Relaxed structures from a DFT study of Ta(NH2)(HI)I4 adsorbed on N-terminated ε-TaN(10-11)

They can include metastable forms and reference structures, such as a clean host or a free molecule. Learned potentials proposed many of the starting structures, and made any amorphous part.

A slab (H3I5N49Ta49, net moment 0.7 μB), relaxed in rev-vdW-DF2 with the first 56 atoms held:
106
Lattice="10.7408 0 0 0 10.4199 0 0 0 27.5" pbc="T T F"
N 3.712 1.023 6
N 9.083 3.628 6
N 3.712 6.233 6
N 9.083 8.838 6
Ta 5.541 0 6.553
Ta 0.17 2.605 6.553
Ta 5.541 5.21 6.553
Ta 0.17 7.815 6.553
Ta 2.224 0 6.961
N 7.594 0.559 6.961
Ta 7.594 2.605 6.961
N 2.224 3.164 6.961
Ta 2.224 5.21 6.961
N 7.594 5.769 6.961
Ta 7.594 7.815 6.961
N 2.224 8.374 6.961
Ta 9.648 0 7.369
Ta 4.277 2.605 7.369
Ta 9.648 5.21 7.369
Ta 4.277 7.815 7.369
N 0.735 1.023 7.922
N 6.106 3.628 7.922
N 0.735 6.233 7.922
N 6.106 8.838 7.922
N 5.292 1.023 8.447
N 10.662 3.628 8.447
N 5.292 6.233 8.447
N 10.662 8.838 8.447
Ta 7.12 0 9
Ta 1.75 2.605 9
Ta 7.12 5.21 9
Ta 1.75 7.815 9
Ta 3.803 0 9.408
N 9.174 0.559 9.408
Ta 9.174 2.605 9.408
N 3.803 3.164 9.408
Ta 3.803 5.21 9.408
N 9.174 5.769 9.408
Ta 9.174 7.815 9.408
N 3.803 8.374 9.408
Ta 0.486 0 9.816
Ta 5.857 2.605 9.816
Ta 0.486 5.21 9.816
Ta 5.857 7.815 9.816
N 2.315 1.023 10.369
N 7.685 3.628 10.369
N 2.315 6.233 10.369
N 7.685 8.838 10.369
N 6.872 1.023 10.894
N 1.501 3.628 10.894
N 6.872 6.233 10.894
N 1.501 8.838 10.894
Ta 8.7 0 11.447
Ta 3.33 2.605 11.447
Ta 8.7 5.21 11.447
Ta 3.33 7.815 11.447
Ta 0.019 2.596 11.849
Ta 5.386 5.197 11.847
N 5.378 8.368 11.844
N 0.016 0.553 11.861
N 5.379 3.157 11.855
N 0.016 5.766 11.856
Ta 0.021 7.806 11.85
Ta 5.382 10.413 11.853
Ta 2.072 0 12.275
Ta 7.436 2.6 12.263
Ta 2.077 5.207 12.269
Ta 7.437 7.812 12.262
N 3.899 1.032 12.797
N 9.271 3.628 12.794
N 3.903 6.233 12.794
N 9.27 8.835 12.791
N 8.414 0.998 13.333
N 8.418 6.208 13.327
N 3.047 3.606 13.364
N 3.049 8.803 13.366
Ta 10.35 0.027 13.935
Ta 4.983 2.61 13.928
Ta 10.352 5.233 13.932
Ta 4.991 7.824 13.896
Ta 6.873 5.192 14.243
N 1.613 0.612 14.295
Ta 1.48 2.607 14.263
N 7.001 3.182 14.317
N 1.613 5.811 14.273
Ta 1.474 7.805 14.298
N 7.008 8.402 14.322
Ta 6.861 10.411 14.261
Ta 9.098 2.636 14.596
Ta 9.096 7.838 14.589
Ta 3.74 10.413 14.641
Ta 3.709 5.237 14.669
N 5.41 6.197 15.13
N 5.382 0.974 15.153
N 10.732 3.591 15.158
N 10.69 8.817 15.16
H 5.776 6.862 16.796
I 2.631 9.17 17.004
I 2.987 5.23 17.435
N 5.769 7.388 17.704
H 6.639 7.911 17.836
Ta 4.217 7.482 18.811
I 1.2 7.788 20.11
I 4.9 9.753 20.089
I 4.709 5.823 20.882
H 1.495 6.885 21.438

A slab (H3I5N49Ta49), relaxed in rev-vdW-DF2 with the first 56 atoms held:
106
Lattice="10.7408 0 0 0 10.4199 0 0 0 27.5" pbc="T T F"
N 3.712 1.023 6
N 9.083 3.628 6
N 3.712 6.233 6
N 9.083 8.838 6
Ta 5.541 0 6.553
Ta 0.17 2.605 6.553
Ta 5.541 5.21 6.553
Ta 0.17 7.815 6.553
Ta 2.224 0 6.961
N 7.594 0.559 6.961
Ta 7.594 2.605 6.961
N 2.224 3.164 6.961
Ta 2.224 5.21 6.961
N 7.594 5.769 6.961
Ta 7.594 7.815 6.961
N 2.224 8.374 6.961
Ta 9.648 0 7.369
Ta 4.277 2.605 7.369
Ta 9.648 5.21 7.369
Ta 4.277 7.815 7.369
N 0.735 1.023 7.922
N 6.106 3.628 7.922
N 0.735 6.233 7.922
N 6.106 8.838 7.922
N 5.292 1.023 8.447
N 10.662 3.628 8.447
N 5.292 6.233 8.447
N 10.662 8.838 8.447
Ta 7.12 0 9
Ta 1.75 2.605 9
Ta 7.12 5.21 9
Ta 1.75 7.815 9
Ta 3.803 0 9.408
N 9.174 0.559 9.408
Ta 9.174 2.605 9.408
N 3.803 3.164 9.408
Ta 3.803 5.21 9.408
N 9.174 5.769 9.408
Ta 9.174 7.815 9.408
N 3.803 8.374 9.408
Ta 0.486 0 9.816
Ta 5.857 2.605 9.816
Ta 0.486 5.21 9.816
Ta 5.857 7.815 9.816
N 2.315 1.023 10.369
N 7.685 3.628 10.369
N 2.315 6.233 10.369
N 7.685 8.838 10.369
N 6.872 1.023 10.894
N 1.501 3.628 10.894
N 6.872 6.233 10.894
N 1.501 8.838 10.894
Ta 8.7 0 11.447
Ta 3.33 2.605 11.447
Ta 8.7 5.21 11.447
Ta 3.33 7.815 11.447
N 0.005 0.556 11.844
Ta 0.014 2.6 11.845
Ta 0.016 7.805 11.837
Ta 5.393 10.403 11.847
N 5.385 3.156 11.854
Ta 5.383 5.202 11.857
N 0.014 5.763 11.854
N 5.387 8.364 11.853
Ta 2.06 0.001 12.266
Ta 7.432 2.593 12.285
Ta 2.07 5.209 12.27
Ta 7.436 7.811 12.269
N 3.903 1.012 12.789
N 9.26 3.648 12.779
N 3.897 6.239 12.793
N 9.272 8.84 12.766
N 3.051 8.816 13.312
N 8.427 0.973 13.366
N 3.066 3.591 13.361
N 8.417 6.193 13.399
Ta 4.994 2.584 13.912
Ta 10.355 5.177 13.908
Ta 4.968 7.807 13.922
Ta 10.359 10.371 13.899
Ta 1.521 7.815 14.24
N 1.639 0.551 14.332
Ta 1.521 2.567 14.284
Ta 6.858 5.178 14.345
N 1.601 5.824 14.265
N 6.982 8.386 14.322
Ta 6.871 10.391 14.283
N 6.977 3.148 14.385
Ta 3.731 0.008 14.59
Ta 9.085 2.622 14.631
Ta 9.052 7.873 14.611
Ta 3.693 5.221 14.66
N 0.02 3.556 15.096
N 0.032 8.767 15.135
N 5.34 0.964 15.152
N 5.338 6.191 15.183
I 8.654 0.709 16.715
I 9.398 6.081 16.747
Ta 7.613 3.568 16.883
I 2.66 3.835 16.864
I 5.953 5.931 18.042
I 5.691 2.137 18.277
N 8.857 3.578 18.422
H 9.471 4.297 18.808
H 8.967 2.726 18.978
H 6.302 5.622 19.628

A slab (H3I5N49Ta49, net moment 1.7 μB), relaxed in rev-vdW-DF2 with the first 56 atoms held:
106
Lattice="10.7408 0 0 0 10.4199 0 0 0 27.5" pbc="T T F"
N 3.712 1.023 6
N 9.083 3.628 6
N 3.712 6.233 6
N 9.083 8.838 6
Ta 5.541 0 6.553
Ta 0.17 2.605 6.553
Ta 5.541 5.21 6.553
Ta 0.17 7.815 6.553
Ta 2.224 0 6.961
N 7.594 0.559 6.961
Ta 7.594 2.605 6.961
N 2.224 3.164 6.961
Ta 2.224 5.21 6.961
N 7.594 5.769 6.961
Ta 7.594 7.815 6.961
N 2.224 8.374 6.961
Ta 9.648 0 7.369
Ta 4.277 2.605 7.369
Ta 9.648 5.21 7.369
Ta 4.277 7.815 7.369
N 0.735 1.023 7.922
N 6.106 3.628 7.922
N 0.735 6.233 7.922
N 6.106 8.838 7.922
N 5.292 1.023 8.447
N 10.662 3.628 8.447
N 5.292 6.233 8.447
N 10.662 8.838 8.447
Ta 7.12 0 9
Ta 1.75 2.605 9
Ta 7.12 5.21 9
Ta 1.75 7.815 9
Ta 3.803 0 9.408
N 9.174 0.559 9.408
Ta 9.174 2.605 9.408
N 3.803 3.164 9.408
Ta 3.803 5.21 9.408
N 9.174 5.769 9.408
Ta 9.174 7.815 9.408
N 3.803 8.374 9.408
Ta 0.486 0 9.816
Ta 5.857 2.605 9.816
Ta 0.486 5.21 9.816
Ta 5.857 7.815 9.816
N 2.315 1.023 10.369
N 7.685 3.628 10.369
N 2.315 6.233 10.369
N 7.685 8.838 10.369
N 6.872 1.023 10.894
N 1.501 3.628 10.894
N 6.872 6.233 10.894
N 1.501 8.838 10.894
Ta 8.7 0 11.447
Ta 3.33 2.605 11.447
Ta 8.7 5.21 11.447
Ta 3.33 7.815 11.447
Ta 0.02 2.591 11.84
Ta 0.016 7.81 11.848
N 5.385 8.365 11.847
N 0.018 0.547 11.852
N 5.378 3.157 11.857
Ta 5.386 5.197 11.854
N 0.007 5.769 11.86
Ta 5.385 10.409 11.853
Ta 7.434 2.599 12.262
Ta 2.068 5.213 12.274
Ta 7.437 7.809 12.273
Ta 2.075 10.417 12.263
N 3.902 1.03 12.794
N 9.28 3.622 12.797
N 3.895 6.234 12.797
N 9.26 8.837 12.784
N 8.417 1.005 13.313
N 3.052 3.612 13.363
N 8.417 6.193 13.413
N 3.063 8.802 13.351
Ta 10.338 0 13.921
Ta 4.975 2.599 13.935
Ta 10.352 5.182 13.926
Ta 4.992 7.796 13.896
Ta 1.508 2.551 14.235
N 1.619 0.569 14.281
N 6.999 3.172 14.321
Ta 6.827 5.177 14.258
N 1.59 5.833 14.258
Ta 1.49 7.832 14.273
N 6.985 8.408 14.32
Ta 6.883 10.419 14.265
Ta 9.107 2.596 14.589
Ta 9.053 7.895 14.635
Ta 3.732 10.419 14.628
Ta 3.684 5.226 14.703
N 0.039 3.516 15.14
N 10.724 8.824 15.137
N 5.385 0.953 15.158
N 5.36 6.185 15.164
H 1.972 4.435 16.444
N 2.751 5.09 16.669
I 9.697 6.134 16.844
I 2.88 8.845 16.925
H 3.407 4.529 17.236
Ta 1.595 6.339 18.096
I 0.935 4.069 19.424
I 4.138 6.386 19.492
I 0.54 8.135 19.863
H 3.855 5.185 20.598

A slab (H3I5N49Ta49, net moment 0.7 μB), relaxed in rev-vdW-DF2 with the first 56 atoms held:
106
Lattice="10.7408 0 0 0 10.4199 0 0 0 27.5" pbc="T T F"
N 3.712 1.023 6
N 9.083 3.628 6
N 3.712 6.233 6
N 9.083 8.838 6
Ta 5.541 0 6.553
Ta 0.17 2.605 6.553
Ta 5.541 5.21 6.553
Ta 0.17 7.815 6.553
Ta 2.224 0 6.961
N 7.594 0.559 6.961
Ta 7.594 2.605 6.961
N 2.224 3.164 6.961
Ta 2.224 5.21 6.961
N 7.594 5.769 6.961
Ta 7.594 7.815 6.961
N 2.224 8.374 6.961
Ta 9.648 0 7.369
Ta 4.277 2.605 7.369
Ta 9.648 5.21 7.369
Ta 4.277 7.815 7.369
N 0.735 1.023 7.922
N 6.106 3.628 7.922
N 0.735 6.233 7.922
N 6.106 8.838 7.922
N 5.292 1.023 8.447
N 10.662 3.628 8.447
N 5.292 6.233 8.447
N 10.662 8.838 8.447
Ta 7.12 0 9
Ta 1.75 2.605 9
Ta 7.12 5.21 9
Ta 1.75 7.815 9
Ta 3.803 0 9.408
N 9.174 0.559 9.408
Ta 9.174 2.605 9.408
N 3.803 3.164 9.408
Ta 3.803 5.21 9.408
N 9.174 5.769 9.408
Ta 9.174 7.815 9.408
N 3.803 8.374 9.408
Ta 0.486 0 9.816
Ta 5.857 2.605 9.816
Ta 0.486 5.21 9.816
Ta 5.857 7.815 9.816
N 2.315 1.023 10.369
N 7.685 3.628 10.369
N 2.315 6.233 10.369
N 7.685 8.838 10.369
N 6.872 1.023 10.894
N 1.501 3.628 10.894
N 6.872 6.233 10.894
N 1.501 8.838 10.894
Ta 8.7 0 11.447
Ta 3.33 2.605 11.447
Ta 8.7 5.21 11.447
Ta 3.33 7.815 11.447
Ta 0.018 2.595 11.848
Ta 5.387 5.196 11.844
N 5.379 8.369 11.844
N 0.016 0.554 11.86
N 5.38 3.156 11.854
N 0.016 5.766 11.856
Ta 0.022 7.806 11.851
Ta 5.381 10.413 11.854
Ta 2.074 0 12.276
Ta 7.436 2.601 12.264
Ta 2.076 5.206 12.269
Ta 7.438 7.812 12.261
N 3.898 1.031 12.8
N 9.271 3.628 12.795
N 3.902 6.231 12.79
N 9.271 8.835 12.792
N 8.412 0.997 13.334
N 8.419 6.209 13.327
N 3.046 3.605 13.361
N 3.05 8.803 13.37
Ta 10.35 0.028 13.935
Ta 4.981 2.609 13.926
Ta 10.353 5.234 13.932
Ta 4.992 7.82 13.899
Ta 6.868 5.197 14.246
N 1.611 0.614 14.292
Ta 1.48 2.608 14.261
N 7 3.184 14.316
N 1.616 5.812 14.275
Ta 1.474 7.807 14.304
N 7.012 8.404 14.316
Ta 6.857 10.412 14.26
Ta 9.098 2.635 14.595
Ta 9.096 7.837 14.591
Ta 3.714 5.235 14.665
Ta 3.732 10.407 14.65
N 5.38 0.978 15.149
N 5.402 6.19 15.109
N 10.731 3.591 15.159
N 10.688 8.819 15.159
H 5.5 8.498 16.597
I 2.629 9.195 17.019
H 6.551 7.408 17.318
N 5.663 7.91 17.44
I 3.019 5.288 17.451
Ta 4.333 7.519 18.761
H 1.022 5.808 20.14
I 5.924 5.831 20.101
I 4.419 9.634 20.464
I 1.821 7.154 20.644

A slab (H3I5N49Ta49), relaxed in rev-vdW-DF2 with the first 56 atoms held:
106
Lattice="10.7408 0 0 0 10.4199 0 0 0 27.5" pbc="T T F"
N 3.712 1.023 6
N 9.083 3.628 6
N 3.712 6.233 6
N 9.083 8.838 6
Ta 5.541 0 6.553
Ta 0.17 2.605 6.553
Ta 5.541 5.21 6.553
Ta 0.17 7.815 6.553
Ta 2.224 0 6.961
N 7.594 0.559 6.961
Ta 7.594 2.605 6.961
N 2.224 3.164 6.961
Ta 2.224 5.21 6.961
N 7.594 5.769 6.961
Ta 7.594 7.815 6.961
N 2.224 8.374 6.961
Ta 9.648 0 7.369
Ta 4.277 2.605 7.369
Ta 9.648 5.21 7.369
Ta 4.277 7.815 7.369
N 0.735 1.023 7.922
N 6.106 3.628 7.922
N 0.735 6.233 7.922
N 6.106 8.838 7.922
N 5.292 1.023 8.447
N 10.662 3.628 8.447
N 5.292 6.233 8.447
N 10.662 8.838 8.447
Ta 7.12 0 9
Ta 1.75 2.605 9
Ta 7.12 5.21 9
Ta 1.75 7.815 9
Ta 3.803 0 9.408
N 9.174 0.559 9.408
Ta 9.174 2.605 9.408
N 3.803 3.164 9.408
Ta 3.803 5.21 9.408
N 9.174 5.769 9.408
Ta 9.174 7.815 9.408
N 3.803 8.374 9.408
Ta 0.486 0 9.816
Ta 5.857 2.605 9.816
Ta 0.486 5.21 9.816
Ta 5.857 7.815 9.816
N 2.315 1.023 10.369
N 7.685 3.628 10.369
N 2.315 6.233 10.369
N 7.685 8.838 10.369
N 6.872 1.023 10.894
N 1.501 3.628 10.894
N 6.872 6.233 10.894
N 1.501 8.838 10.894
Ta 8.7 0 11.447
Ta 3.33 2.605 11.447
Ta 8.7 5.21 11.447
Ta 3.33 7.815 11.447
Ta 0.017 2.601 11.849
N 5.377 3.156 11.847
Ta 5.386 5.2 11.85
Ta 0.019 7.808 11.85
N 5.379 8.365 11.846
N 0.017 0.558 11.858
N 0.018 5.766 11.863
Ta 5.385 10.409 11.85
Ta 2.071 -0.001 12.276
Ta 7.433 2.605 12.265
Ta 2.069 5.205 12.276
Ta 7.437 7.811 12.263
N 3.901 1.028 12.786
N 9.269 3.63 12.794
N 3.897 6.24 12.784
N 9.273 8.838 12.793
N 8.416 0.999 13.326
N 8.42 6.211 13.329
N 3.061 3.584 13.378
N 3.054 8.802 13.356
Ta 10.347 0.036 13.925
Ta 4.996 2.587 13.9
Ta 10.349 5.237 13.941
Ta 4.988 7.809 13.901
N 1.626 0.609 14.312
Ta 1.464 2.603 14.314
N 7.002 3.192 14.321
Ta 6.872 5.203 14.253
N 1.617 5.818 14.299
Ta 1.478 7.813 14.299
N 7.007 8.393 14.32
Ta 6.88 10.402 14.259
Ta 9.092 2.635 14.592
Ta 3.725 5.222 14.632
Ta 9.093 7.851 14.592
Ta 3.748 10.403 14.625
N 5.395 0.963 15.148
N 5.386 6.175 15.148
N 10.686 3.61 15.177
N 10.708 8.825 15.177
H 0.203 9.967 16.746
I 3.038 3.501 16.795
I 3.134 8.701 16.887
H 10.433 0.829 17.736
N 0.288 10.418 17.68
Ta 1.243 9.582 19.115
I 0.815 6.974 19.418
I 3.413 0.511 19.973
I 10.637 0.236 21.162
H 2.844 1.383 21.385
